Relaxed structures from a DFT study of interstitial H at the 1/2⟨110⟩ edge dislocation in Ni (Fm-3m)

They can include metastable forms and reference structures, such as a clean host or a free molecule. Learned potentials proposed many of the starting structures, and made any amorphous part.

The defect in the dipole's cell (HNi744, net moment 477.8 μB), relaxed in RPBE with the first 496 atoms held:
745
Lattice="39.1815 0 0 0.065 24.6281 2.177 0 0 8.7077" pbc="T T T"
Ni 5.108 1.244 0.644
Ni 7.734 1.296 0.631
Ni 10.379 1.299 0.629
Ni 13.014 1.258 0.639
Ni 28.683 6.847 0.636
Ni 23.668 6.92 0.636
Ni 26.174 6.865 0.636
Ni 31.193 6.863 0.636
Ni 33.701 6.915 0.635
Ni 21.172 7.009 0.636
Ni 36.202 7.001 0.634
Ni 18.698 7.128 0.649
Ni 38.684 7.111 0.64
Ni 33.866 0.796 0.716
Ni 36.464 0.9 0.699
Ni 39.068 1.021 0.682
Ni 2.495 1.144 0.663
Ni 15.633 1.165 0.658
Ni 1.95 7.242 0.672
Ni 16.267 7.271 0.694
Ni 4.35 7.377 0.751
Ni 13.881 7.39 0.792
Ni 6.726 7.414 0.866
Ni 9.112 7.386 0.933
Ni 11.504 7.396 0.901
Ni 17.029 3.124 1.344
Ni 3.725 3.226 1.322
Ni 14.4 3.247 1.309
Ni 6.372 3.305 1.284
Ni 9.052 3.316 1.261
Ni 11.738 3.307 1.273
Ni 32.53 2.794 1.404
Ni 35.106 2.874 1.392
Ni 37.691 2.981 1.375
Ni 1.107 3.103 1.352
Ni 24.971 8.947 1.364
Ni 27.45 8.913 1.356
Ni 29.931 8.911 1.356
Ni 32.411 8.943 1.363
Ni 22.498 9.021 1.375
Ni 34.887 9.013 1.372
Ni 20.04 9.131 1.393
Ni 37.35 9.117 1.386
Ni 0.614 9.246 1.412
Ni 17.6 9.268 1.424
Ni 34.765 15.207 1.408
Ni 3.046 9.382 1.454
Ni 15.171 9.404 1.471
Ni 5.475 9.473 1.51
Ni 12.743 9.474 1.529
Ni 37.196 15.342 1.452
Ni 0.458 15.472 1.48
Ni 2.919 15.581 1.495
Ni 15.308 15.595 1.495
Ni 5.393 15.655 1.505
Ni 7.874 15.692 1.512
Ni 10.355 15.694 1.513
Ni 12.835 15.663 1.506
Ni 7.901 9.487 1.557
Ni 10.321 9.48 1.565
Ni 7.706 5.32 1.839
Ni 10.4 5.315 1.826
Ni 4.979 5.29 1.928
Ni 13.115 5.297 1.888
Ni 18.449 5.08 2.047
Ni 2.304 5.186 2.016
Ni 15.824 5.208 1.991
Ni 31.219 4.811 2.102
Ni 33.765 4.868 2.095
Ni 36.318 4.956 2.081
Ni 38.884 5.065 2.058
Ni 28.695 10.974 2.074
Ni 31.156 10.986 2.083
Ni 33.618 11.035 2.101
Ni 36.073 11.129 2.122
Ni 38.519 11.255 2.146
Ni 6.521 23.87 2.143
Ni 9.123 23.899 2.14
Ni 11.729 23.88 2.143
Ni 18.88 11.273 2.152
Ni 1.777 11.389 2.175
Ni 16.441 11.41 2.183
Ni 4.22 11.498 2.208
Ni 13.998 11.509 2.219
Ni 6.668 11.551 2.242
Ni 35.863 17.345 2.189
Ni 38.304 17.478 2.225
Ni 1.602 17.592 2.234
Ni 4.101 17.68 2.233
Ni 6.608 17.737 2.232
Ni 11.627 17.743 2.233
Ni 14.134 17.693 2.233
Ni 9.118 17.758 2.233
Ni 35.293 23.446 2.207
Ni 37.903 23.568 2.189
Ni 1.325 23.69 2.171
Ni 3.924 23.797 2.155
Ni 14.329 23.814 2.152
Ni 9.111 11.559 2.261
Ni 11.552 11.55 2.251
Ni 1.19 1.083 2.85
Ni 3.801 1.199 2.83
Ni 14.324 1.217 2.825
Ni 6.419 1.277 2.813
Ni 9.055 1.302 2.806
Ni 11.7 1.285 2.81
Ni 29.938 6.85 2.813
Ni 24.92 6.888 2.813
Ni 27.428 6.852 2.813
Ni 32.447 6.885 2.813
Ni 22.418 6.961 2.812
Ni 34.953 6.954 2.812
Ni 19.931 7.065 2.817
Ni 37.446 7.053 2.812
Ni 0.732 7.174 2.829
Ni 17.476 7.196 2.843
Ni 32.365 13.067 2.815
Ni 34.812 13.142 2.85
Ni 35.164 0.845 2.885
Ni 37.765 0.959 2.868
Ni 3.156 7.313 2.882
Ni 15.07 7.342 2.914
Ni 37.253 13.266 2.881
Ni 0.512 13.399 2.909
Ni 2.961 13.516 2.931
Ni 15.26 13.531 2.935
Ni 5.305 19.762 2.947
Ni 7.85 19.805 2.942
Ni 10.393 19.809 2.942
Ni 12.938 19.773 2.947
Ni 5.539 7.412 2.986
Ni 12.693 7.405 3.028
Ni 5.42 13.593 2.951
Ni 7.882 13.627 2.967
Ni 10.342 13.628 2.97
Ni 12.802 13.6 2.956
Ni 36.792 19.465 3.01
Ni 0.195 19.583 2.977
Ni 2.755 19.685 2.958
Ni 7.917 7.398 3.088
Ni 10.31 7.385 3.107
Ni 7.709 3.316 3.446
Ni 10.396 3.313 3.439
Ni 38.988 3.041 3.541
Ni 2.413 3.166 3.515
Ni 15.718 3.189 3.505
Ni 5.044 3.275 3.48
Ni 13.074 3.287 3.467
Ni 26.21 8.926 3.536
Ni 28.69 8.908 3.532
Ni 31.171 8.923 3.536
Ni 23.733 8.979 3.546
Ni 33.65 8.973 3.544
Ni 33.817 2.83 3.576
Ni 36.397 2.925 3.561
Ni 21.267 9.072 3.56
Ni 36.121 9.061 3.555
Ni 18.818 9.197 3.583
Ni 38.576 9.179 3.574
Ni 1.832 9.315 3.608
Ni 16.385 9.34 3.623
Ni 33.551 15.156 3.557
Ni 35.98 15.273 3.609
Ni 38.416 15.409 3.645
Ni 3.975 21.765 3.647
Ni 6.55 21.832 3.638
Ni 11.697 21.841 3.638
Ni 14.274 21.78 3.647
Ni 9.123 21.859 3.636
Ni 4.26 9.437 3.658
Ni 13.957 9.45 3.677
Ni 6.689 9.487 3.714
Ni 9.111 9.482 3.743
Ni 11.531 9.481 3.729
Ni 1.686 15.53 3.666
Ni 4.155 15.623 3.677
Ni 14.072 15.634 3.678
Ni 6.633 15.678 3.686
Ni 9.115 15.697 3.69
Ni 11.595 15.683 3.687
Ni 35.373 21.423 3.711
Ni 37.983 21.548 3.684
Ni 1.394 21.666 3.663
Ni 9.055 5.318 4.001
Ni 11.751 5.312 4.023
Ni 6.346 5.315 4.052
Ni 14.48 5.262 4.12
Ni 19.742 5.019 4.241
Ni 37.598 5.008 4.248
Ni 0.997 5.125 4.218
Ni 17.145 5.144 4.201
Ni 3.63 5.245 4.156
Ni 29.947 4.797 4.28
Ni 32.491 4.835 4.277
Ni 35.04 4.909 4.266
Ni 29.926 10.977 4.254
Ni 32.387 11.005 4.269
Ni 34.847 11.077 4.288
Ni 20.1 11.204 4.315
Ni 37.297 11.19 4.31
Ni 0.557 11.322 4.337
Ni 17.661 11.343 4.344
Ni 34.66 17.274 4.329
Ni 2.625 23.747 4.339
Ni 5.222 23.839 4.325
Ni 7.821 23.89 4.318
Ni 10.426 23.895 4.318
Ni 13.029 23.852 4.323
Ni 2.998 11.449 4.368
Ni 5.444 11.532 4.402
Ni 12.774 11.536 4.413
Ni 15.22 11.467 4.377
Ni 7.89 11.559 4.431
Ni 10.331 11.557 4.436
Ni 37.078 17.414 4.389
Ni 0.359 17.538 4.409
Ni 2.849 17.64 4.411
Ni 5.354 17.713 4.409
Ni 12.881 17.723 4.41
Ni 7.863 17.752 4.409
Ni 10.373 17.755 4.41
Ni 36.598 23.506 4.375
Ni 39.206 23.63 4.357
Ni 39.068 1.021 5.036
Ni 2.495 1.144 5.017
Ni 5.109 1.244 4.998
Ni 15.633 1.165 5.012
Ni 7.734 1.296 4.985
Ni 10.379 1.299 4.983
Ni 13.014 1.258 4.993
Ni 28.683 6.847 4.99
Ni 23.668 6.92 4.989
Ni 26.174 6.865 4.99
Ni 31.193 6.863 4.99
Ni 33.701 6.915 4.989
Ni 21.172 7.009 4.99
Ni 36.202 7.001 4.988
Ni 18.698 7.128 5.003
Ni 38.684 7.111 4.994
Ni 1.95 7.242 5.026
Ni 16.267 7.271 5.048
Ni 33.589 13.097 5.01
Ni 36.033 13.2 5.043
Ni 33.866 0.796 5.069
Ni 36.464 0.9 5.053
Ni 4.35 7.376 5.105
Ni 13.881 7.39 5.146
Ni 38.473 13.333 5.073
Ni 1.735 13.461 5.097
Ni 16.486 13.479 5.1
Ni 4.189 13.56 5.118
Ni 6.651 13.615 5.137
Ni 9.112 13.63 5.148
Ni 11.572 13.618 5.142
Ni 14.032 13.571 5.123
Ni 1.477 19.636 5.143
Ni 4.031 19.727 5.128
Ni 14.212 19.741 5.128
Ni 6.578 19.788 5.12
Ni 9.122 19.812 5.119
Ni 11.665 19.796 5.121
Ni 6.726 7.414 5.22
Ni 35.48 19.403 5.214
Ni 38.089 19.525 5.168
Ni 9.112 7.386 5.287
Ni 11.504 7.395 5.255
Ni 6.372 3.305 5.638
Ni 9.051 3.316 5.615
Ni 11.738 3.307 5.626
Ni 35.106 2.874 5.746
Ni 37.691 2.981 5.728
Ni 1.107 3.103 5.706
Ni 17.029 3.124 5.698
Ni 3.725 3.226 5.675
Ni 14.4 3.247 5.663
Ni 24.971 8.947 5.717
Ni 27.45 8.913 5.71
Ni 29.931 8.911 5.71
Ni 32.411 8.943 5.716
Ni 22.498 9.021 5.729
Ni 34.887 9.013 5.726
Ni 20.04 9.131 5.746
Ni 37.35 9.117 5.739
Ni 32.53 2.794 5.758
Ni 0.614 9.246 5.765
Ni 17.6 9.268 5.778
Ni 3.046 9.382 5.808
Ni 15.171 9.404 5.825
Ni 34.765 15.207 5.761
Ni 37.196 15.342 5.806
Ni 0.458 15.472 5.834
Ni 2.919 15.581 5.849
Ni 15.308 15.595 5.849
Ni 0.1 21.609 5.85
Ni 2.686 21.719 5.832
Ni 5.263 21.803 5.819
Ni 12.985 21.815 5.818
Ni 7.837 21.851 5.813
Ni 10.41 21.855 5.814
Ni 5.475 9.473 5.864
Ni 7.901 9.487 5.911
Ni 10.321 9.48 5.919
Ni 12.743 9.474 5.883
Ni 5.393 15.655 5.858
Ni 7.874 15.692 5.866
Ni 10.355 15.694 5.867
Ni 12.835 15.663 5.86
Ni 36.681 21.485 5.874
Ni 7.706 5.32 6.193
Ni 10.4 5.315 6.18
Ni 13.115 5.297 6.241
Ni 15.824 5.208 6.345
Ni 4.98 5.29 6.282
Ni 33.765 4.868 6.449
Ni 36.318 4.956 6.435
Ni 18.449 5.08 6.401
Ni 38.884 5.065 6.412
Ni 2.304 5.186 6.37
Ni 28.695 10.974 6.428
Ni 31.156 10.986 6.437
Ni 31.219 4.811 6.456
Ni 33.618 11.035 6.455
Ni 36.073 11.129 6.476
Ni 18.88 11.273 6.506
Ni 38.519 11.255 6.5
Ni 1.777 11.389 6.529
Ni 16.441 11.41 6.537
Ni 35.863 17.345 6.543
Ni 37.903 23.568 6.542
Ni 1.325 23.69 6.525
Ni 3.924 23.797 6.508
Ni 14.329 23.814 6.506
Ni 6.521 23.87 6.497
Ni 9.123 23.899 6.494
Ni 11.729 23.88 6.496
Ni 4.22 11.498 6.562
Ni 13.998 11.509 6.572
Ni 6.668 11.551 6.596
Ni 9.111 11.559 6.614
Ni 11.552 11.55 6.605
Ni 38.304 17.478 6.579
Ni 1.602 17.592 6.588
Ni 4.101 17.68 6.587
Ni 6.608 17.737 6.586
Ni 11.627 17.743 6.587
Ni 14.134 17.693 6.587
Ni 9.118 17.758 6.587
Ni 35.293 23.446 6.561
Ni 35.164 0.845 7.239
Ni 37.765 0.959 7.222
Ni 1.19 1.083 7.204
Ni 3.801 1.199 7.184
Ni 14.324 1.217 7.179
Ni 6.419 1.277 7.167
Ni 9.056 1.302 7.16
Ni 11.699 1.285 7.164
Ni 29.938 6.85 7.167
Ni 24.92 6.888 7.167
Ni 27.428 6.852 7.167
Ni 32.447 6.885 7.167
Ni 22.418 6.961 7.166
Ni 34.953 6.954 7.166
Ni 19.931 7.065 7.171
Ni 37.446 7.053 7.167
Ni 0.732 7.174 7.183
Ni 17.476 7.196 7.197
Ni 3.156 7.313 7.236
Ni 32.365 13.067 7.169
Ni 34.812 13.142 7.204
Ni 37.253 13.266 7.235
Ni 15.07 7.342 7.268
Ni 5.539 7.412 7.34
Ni 0.512 13.399 7.263
Ni 2.961 13.516 7.285
Ni 15.26 13.531 7.289
Ni 5.42 13.593 7.305
Ni 7.882 13.627 7.321
Ni 10.342 13.628 7.324
Ni 12.802 13.6 7.31
Ni 0.195 19.583 7.331
Ni 2.755 19.685 7.312
Ni 5.305 19.762 7.3
Ni 7.85 19.805 7.296
Ni 10.393 19.809 7.296
Ni 12.938 19.773 7.301
Ni 7.917 7.398 7.442
Ni 12.694 7.405 7.382
Ni 36.792 19.465 7.364
Ni 10.31 7.385 7.461
Ni 5.044 3.275 7.834
Ni 7.709 3.316 7.8
Ni 10.396 3.314 7.793
Ni 13.074 3.287 7.821
Ni 33.817 2.83 7.93
Ni 36.397 2.925 7.915
Ni 38.988 3.041 7.895
Ni 2.413 3.167 7.869
Ni 15.718 3.19 7.859
Ni 26.21 8.926 7.89
Ni 28.69 8.908 7.886
Ni 31.171 8.923 7.89
Ni 23.733 8.979 7.9
Ni 33.65 8.973 7.898
Ni 21.267 9.072 7.914
Ni 36.121 9.061 7.909
Ni 18.818 9.197 7.937
Ni 38.576 9.179 7.928
Ni 33.551 15.156 7.911
Ni 1.832 9.315 7.962
Ni 16.385 9.34 7.977
Ni 4.26 9.437 8.012
Ni 13.957 9.45 8.031
Ni 35.98 15.273 7.963
Ni 38.416 15.409 7.999
Ni 1.686 15.53 8.02
Ni 4.155 15.623 8.031
Ni 14.072 15.634 8.032
Ni 6.633 15.678 8.04
Ni 9.115 15.697 8.045
Ni 11.595 15.683 8.042
Ni 37.984 21.548 8.038
Ni 1.394 21.666 8.017
Ni 3.975 21.765 8.001
Ni 6.55 21.832 7.992
Ni 11.697 21.841 7.992
Ni 14.274 21.78 8.001
Ni 9.123 21.859 7.99
Ni 6.689 9.487 8.068
Ni 9.111 9.482 8.098
Ni 11.531 9.481 8.083
Ni 35.373 21.423 8.065
Ni 6.346 5.315 8.406
Ni 9.054 5.318 8.355
Ni 11.751 5.312 8.377
Ni 3.63 5.245 8.51
Ni 14.48 5.262 8.474
Ni 29.947 4.797 8.635
Ni 32.491 4.835 8.631
Ni 35.04 4.909 8.62
Ni 19.742 5.019 8.595
Ni 37.598 5.008 8.602
Ni 0.997 5.125 8.572
Ni 17.145 5.144 8.556
Ni 29.926 10.976 8.608
Ni 32.387 11.005 8.623
Ni 34.847 11.077 8.642
Ni 20.1 11.204 8.669
Ni 37.297 11.19 8.664
Ni 0.557 11.322 8.691
Ni 17.661 11.343 8.698
Ni 2.998 11.449 8.722
Ni 15.22 11.467 8.731
Ni 34.66 17.274 8.683
Ni 37.078 17.414 8.743
Ni 36.598 23.506 8.729
Ni 39.206 23.63 8.711
Ni 2.625 23.747 8.694
Ni 5.222 23.839 8.679
Ni 7.821 23.89 8.672
Ni 10.426 23.895 8.672
Ni 13.029 23.852 8.677
Ni 5.444 11.532 8.757
Ni 12.774 11.536 8.767
Ni 7.89 11.559 8.785
Ni 10.331 11.557 8.79
Ni 0.359 17.538 8.763
Ni 2.85 17.64 8.765
Ni 5.354 17.713 8.763
Ni 12.881 17.723 8.764
Ni 7.863 17.752 8.763
Ni 10.373 17.755 8.764
Ni 33.589 13.097 9.364
Ni 36.033 13.2 9.397
Ni 38.473 13.333 9.427
Ni 1.735 13.461 9.452
Ni 16.486 13.479 9.454
Ni 4.189 13.56 9.472
Ni 6.651 13.615 9.491
Ni 9.112 13.63 9.502
Ni 11.572 13.618 9.496
Ni 14.032 13.571 9.477
Ni 38.089 19.525 9.522
Ni 1.477 19.636 9.497
Ni 4.031 19.727 9.482
Ni 14.212 19.741 9.482
Ni 6.578 19.788 9.475
Ni 9.121 19.812 9.473
Ni 11.665 19.796 9.475
Ni 35.48 19.403 9.569
Ni 36.681 21.485 10.228
Ni 0.1 21.609 10.204
Ni 2.686 21.719 10.186
Ni 5.263 21.803 10.173
Ni 12.985 21.815 10.173
Ni 7.837 21.851 10.168
Ni 10.41 21.855 10.168
Ni 26.062 0.733 0.724
Ni 28.665 0.706 0.727
Ni 31.269 0.729 0.726
Ni 23.458 0.805 0.714
Ni 20.856 0.912 0.697
Ni 18.247 1.04 0.678
Ni 25.07 15.126 1.347
Ni 24.807 2.798 1.402
Ni 27.383 2.753 1.408
Ni 29.956 2.752 1.409
Ni 22.227 2.882 1.389
Ni 19.636 2.995 1.37
Ni 32.336 15.127 1.351
Ni 22.639 15.211 1.405
Ni 20.211 15.356 1.451
Ni 17.768 15.489 1.479
Ni 28.704 17.218 1.934
Ni 26.315 17.201 1.976
Ni 31.092 17.193 1.989
Ni 26.131 4.814 2.101
Ni 28.675 4.793 2.104
Ni 23.583 4.873 2.092
Ni 21.026 4.965 2.076
Ni 23.775 11.041 2.103
Ni 26.235 10.989 2.083
Ni 21.322 11.14 2.126
Ni 23.94 17.201 2.096
Ni 33.468 17.216 2.103
Ni 21.55 17.356 2.186
Ni 19.109 17.493 2.223
Ni 16.632 17.608 2.232
Ni 27.406 23.309 2.238
Ni 30.053 23.308 2.238
Ni 24.772 23.367 2.225
Ni 32.679 23.352 2.227
Ni 22.152 23.457 2.207
Ni 19.536 23.585 2.187
Ni 16.929 23.71 2.169
H 24.699 20.267 2.378
Ni 16.94 1.104 2.846
Ni 27.478 13.048 2.788
Ni 29.919 13.045 2.788
Ni 25.034 13.071 2.815
Ni 27.364 0.715 2.904
Ni 29.969 0.714 2.905
Ni 24.76 0.762 2.896
Ni 32.568 0.758 2.899
Ni 22.158 0.855 2.883
Ni 19.552 0.975 2.865
Ni 22.588 13.149 2.851
Ni 20.149 13.28 2.883
Ni 17.709 13.417 2.911
Ni 20.632 19.479 3.011
Ni 18.046 19.6 2.977
Ni 15.487 19.701 2.957
Ni 23.26 19.339 3.089
Ni 34.149 19.347 3.077
Ni 26.056 19.284 3.206
Ni 28.731 19.288 3.221
Ni 31.43 19.287 3.181
Ni 18.335 3.059 3.535
Ni 26.281 15.124 3.499
Ni 28.701 15.123 3.478
Ni 31.122 15.117 3.502
Ni 28.67 2.747 3.586
Ni 23.518 2.835 3.573
Ni 26.095 2.77 3.583
Ni 31.243 2.768 3.584
Ni 20.933 2.936 3.557
Ni 23.854 15.159 3.556
Ni 21.426 15.282 3.607
Ni 18.992 15.425 3.644
Ni 16.54 15.546 3.665
Ni 32.741 21.321 3.747
Ni 22.05 21.438 3.718
Ni 19.446 21.565 3.684
Ni 16.854 21.685 3.663
Ni 24.713 21.348 3.787
Ni 27.405 21.3 3.789
Ni 30.075 21.29 3.779
Ni 27.506 17.219 4.12
Ni 29.9 17.209 4.127
Ni 25.124 17.198 4.212
Ni 32.279 17.189 4.221
Ni 24.858 4.838 4.274
Ni 27.403 4.798 4.28
Ni 22.306 4.915 4.262
Ni 25.004 11.01 4.27
Ni 27.465 10.978 4.253
Ni 22.547 11.085 4.291
Ni 22.747 17.274 4.327
Ni 15.628 23.766 4.337
Ni 20.334 17.427 4.386
Ni 17.874 17.554 4.407
Ni 15.384 17.654 4.41
Ni 26.094 23.33 4.41
Ni 28.735 23.308 4.418
Ni 31.369 23.324 4.411
Ni 23.456 23.404 4.392
Ni 33.987 23.394 4.394
Ni 20.841 23.522 4.375
Ni 18.231 23.649 4.355
Ni 18.247 1.039 5.032
Ni 28.699 13.045 4.961
Ni 23.811 13.102 5.01
Ni 26.257 13.056 4.975
Ni 31.142 13.051 4.976
Ni 21.368 13.21 5.044
Ni 26.06 0.73 5.077
Ni 28.666 0.707 5.082
Ni 31.269 0.729 5.08
Ni 23.46 0.802 5.066
Ni 20.857 0.912 5.051
Ni 18.93 13.35 5.075
Ni 16.765 19.654 5.143
Ni 21.948 19.413 5.218
Ni 19.334 19.541 5.168
Ni 24.661 19.308 5.339
Ni 32.795 19.306 5.307
Ni 27.388 19.29 5.397
Ni 30.076 19.285 5.387
Ni 22.227 2.881 5.743
Ni 19.636 2.995 5.724
Ni 25.068 15.132 5.702
Ni 27.492 15.123 5.659
Ni 29.912 15.118 5.661
Ni 32.336 15.127 5.705
Ni 24.807 2.797 5.756
Ni 27.382 2.752 5.762
Ni 29.956 2.751 5.763
Ni 22.639 15.213 5.761
Ni 20.211 15.355 5.805
Ni 17.768 15.489 5.833
Ni 18.149 21.627 5.85
Ni 15.563 21.736 5.831
Ni 26.052 21.3 5.948
Ni 31.412 21.296 5.943
Ni 23.374 21.37 5.907
Ni 34.06 21.365 5.905
Ni 20.75 21.499 5.875
Ni 28.735 21.291 5.964
Ni 26.315 17.204 6.332
Ni 28.705 17.218 6.287
Ni 31.092 17.193 6.343
Ni 23.583 4.872 6.446
Ni 21.026 4.964 6.43
Ni 26.234 10.989 6.437
Ni 23.938 17.22 6.45
Ni 26.131 4.813 6.455
Ni 28.675 4.793 6.457
Ni 23.775 11.041 6.457
Ni 21.322 11.14 6.479
Ni 33.468 17.216 6.456
Ni 21.547 17.354 6.54
Ni 19.536 23.584 6.542
Ni 16.929 23.71 6.523
Ni 19.108 17.493 6.577
Ni 16.631 17.608 6.586
Ni 27.409 23.31 6.592
Ni 30.054 23.309 6.593
Ni 24.772 23.354 6.574
Ni 32.68 23.352 6.581
Ni 22.151 23.457 6.56
Ni 27.479 13.046 7.141
Ni 29.92 13.045 7.142
Ni 24.76 0.762 7.249
Ni 22.159 0.853 7.236
Ni 19.553 0.974 7.219
Ni 16.94 1.104 7.2
Ni 22.588 13.149 7.205
Ni 25.034 13.07 7.168
Ni 20.149 13.28 7.237
Ni 27.362 0.712 7.256
Ni 29.968 0.711 7.258
Ni 32.568 0.758 7.253
Ni 17.709 13.417 7.265
Ni 18.046 19.6 7.33
Ni 15.487 19.701 7.311
Ni 34.15 19.347 7.431
Ni 23.273 19.355 7.431
Ni 20.629 19.478 7.361
Ni 26.032 19.291 7.549
Ni 31.431 19.287 7.534
Ni 28.732 19.287 7.573
Ni 28.703 15.121 7.831
Ni 28.669 2.746 7.939
Ni 23.518 2.835 7.927
Ni 26.095 2.77 7.936
Ni 31.242 2.767 7.938
Ni 20.934 2.935 7.911
Ni 18.335 3.059 7.889
Ni 26.284 15.116 7.851
Ni 31.123 15.116 7.856
Ni 23.854 15.159 7.908
Ni 21.427 15.284 7.961
Ni 18.992 15.425 7.998
Ni 16.54 15.546 8.019
Ni 19.448 21.565 8.038
Ni 16.855 21.684 8.016
Ni 24.704 21.325 8.085
Ni 27.389 21.29 8.133
Ni 30.075 21.289 8.133
Ni 32.74 21.321 8.101
Ni 22.06 21.433 8.064
Ni 27.509 17.212 8.472
Ni 29.901 17.209 8.481
Ni 24.858 4.839 8.628
Ni 27.403 4.798 8.633
Ni 22.306 4.915 8.616
Ni 25.004 11.009 8.623
Ni 27.465 10.977 8.607
Ni 22.547 11.085 8.645
Ni 25.132 17.18 8.56
Ni 32.28 17.189 8.575
Ni 22.753 17.283 8.68
Ni 20.335 17.427 8.74
Ni 23.464 23.399 8.745
Ni 33.987 23.394 8.748
Ni 20.844 23.519 8.728
Ni 18.232 23.649 8.709
Ni 15.629 23.766 8.691
Ni 17.874 17.554 8.761
Ni 15.384 17.654 8.764
Ni 26.083 23.323 8.761
Ni 28.729 23.303 8.77
Ni 31.369 23.323 8.765
Ni 28.699 13.044 9.315
Ni 26.258 13.053 9.329
Ni 31.141 13.051 9.33
Ni 23.811 13.101 9.363
Ni 21.368 13.21 9.398
Ni 18.93 13.35 9.429
Ni 19.331 19.541 9.521
Ni 16.764 19.654 9.496
Ni 24.621 19.284 9.624
Ni 21.924 19.41 9.559
Ni 27.402 19.282 9.74
Ni 30.077 19.285 9.741
Ni 32.795 19.306 9.661
Ni 27.493 15.12 10.013
Ni 29.912 15.118 10.015
Ni 20.75 21.499 10.229
Ni 18.149 21.627 10.203
Ni 15.563 21.736 10.185
Ni 26.06 21.306 10.286
Ni 28.732 21.289 10.316
Ni 31.412 21.297 10.296
Ni 23.363 21.381 10.251
Ni 34.06 21.365 10.259
